Relaxed crystal structures

Lu2MnZrO6 (P21/c), relaxed in r2SCAN+U:
{"group": "P2_1/c", "cell": {"a": 5.36, "b": 5.637, "c": 9.677, "beta": 121.77}, "sites": [["Lu", "4e", 0.2109, 0.0612, 0.7416], ["Mn", "2a", 0, 0, 0], ["Zr", "2d", 0.5, 0, 0.5], ["O", "4e", 0.125, 0.193, 0.4313], ["O", "4e", 0.2176, 0.7042, 0.4081], ["O", "4e", 0.42, 0.0802, 0.2665]]}

SrLaMnSbO6 (P21), relaxed in r2SCAN+U:
{"group": "P2_1", "cell": {"a": 5.694, "b": 5.76, "c": 9.902, "beta": 125.14}, "sites": [["Sr", "2a", 0.7611, 0.965, 0.0007], ["La", "2a", 0.2448, 0.0406, 0.4998], ["Mn", "2a", 0.0065, 0.0016, 0.7568], ["Sb", "2a", 0.4979, 0, 0.2494], ["O", "2a", 0.1886, 0.1965, 0.2219], ["O", "2a", 0.8277, 0.7979, 0.3018], ["O", "2a", 0.2443, 0.7746, 0.6956], ["O", "2a", 0.7239, 0.2152, 0.7821], ["O", "2a", 0.3402, 0.0229, 0.0139], ["O", "2a", 0.6596, 0.9773, 0.4919]]}
